Relaxed crystal structures

Nb5Cu (P4/mmm), relaxed in r2SCAN:
{"group": "P4/mmm", "cell": {"a": 3.329, "c": 9.186}, "sites": [["Nb", "1a", 0, 0, 0], ["Nb", "2g", 0, 0, 0.3472], ["Nb", "2h", 0.5, 0.5, 0.1773], ["Cu", "1d", 0.5, 0.5, 0.5]]}

Nb5Cu (Cmmm), relaxed in r2SCAN:
{"group": "Cmmm", "cell": {"a": 3.393, "b": 4.354, "c": 13.821}, "sites": [["Cu", "2a", 0, 0, 0], ["Nb", "4l", 0, 0.5, 0.1506], ["Nb", "4k", 0, 0, 0.3236], ["Nb", "2c", 0.5, 0, 0.5]]}

Nb5Cu (P4/mmm), relaxed in PBEsol:
{"group": "P4/mmm", "cell": {"a": 3.302, "c": 9.104}, "sites": [["Nb", "1a", 0, 0, 0], ["Nb", "2g", 0, 0, 0.3472], ["Nb", "2h", 0.5, 0.5, 0.1774], ["Cu", "1d", 0.5, 0.5, 0.5]]}

La3Cu2 (I4/mmm), relaxed in r2SCAN:
{"group": "I4/mmm", "cell": {"a": 3.689, "c": 19.823}, "sites": [["La", "2a", 0, 0, 0], ["La", "4e", 0, 0, 0.1787], ["Cu", "4e", 0, 0, 0.4077]]}

La3Cu2 (R-3), relaxed in r2SCAN:
{"group": "R-3", "cell": {"a": 9.307, "c": 16.419}, "sites": [["La", "3a", 0, 0, 0], ["La", "6c", 0, 0, 0.2197], ["La", "18f", 0.0935, 0.4102, 0.0753], ["Cu", "18f", 0.3073, 0.242, 0.105]]}

Ta3Mo4 (I4/mmm), relaxed in r2SCAN:
{"group": "I4/mmm", "cell": {"a": 3.204, "c": 22.495}, "sites": [["Ta", "2a", 0, 0, 0], ["Ta", "4e", 0, 0, 0.1426], ["Mo", "4e", 0, 0, 0.2833], ["Mo", "4e", 0, 0, 0.4279]]}

Ni5Cu7 (P-3m1), relaxed in r2SCAN:
{"group": "P-3m1", "cell": {"a": 2.496, "c": 24.527}, "sites": [["Ni", "1a", 0, 0, 0], ["Ni", "2d", "1/3", "2/3", 0.0811], ["Ni", "2d", "1/3", "2/3", 0.8383], ["Cu", "2c", 0, 0, 0.2452], ["Cu", "2d", "1/3", "2/3", 0.3301], ["Cu", "2d", "1/3", "2/3", 0.5849], ["Cu", "1b", 0, 0, 0.5]]}
